Relaxed crystal structures

LiSr2Fe2N3 (C2/c), relaxed in r2SCAN:
{"group": "C2/c", "cell": {"a": 6.56, "b": 11.386, "c": 6.559, "beta": 93.45}, "sites": [["Li", "4e", 0, 0.1855, 0.25], ["Sr", "8f", 0.2452, 0.0664, 0.901], ["Fe", "8f", 0.1305, 0.2956, 0.6076], ["N", "4e", 0, 0.5878, 0.25], ["N", "8f", 0.1375, 0.1389, 0.5152]]}

LaFe2AsN (Cmcm), relaxed in r2SCAN:
{"group": "Cmcm", "cell": {"a": 3.733, "b": 11.124, "c": 7.448}, "sites": [["La", "4c", 0, 0.4615, 0.25], ["Fe", "8f", 0, 0.1702, 0.0452], ["As", "4c", 0, 0.7333, 0.25], ["N", "4a", 0, 0, 0]]}
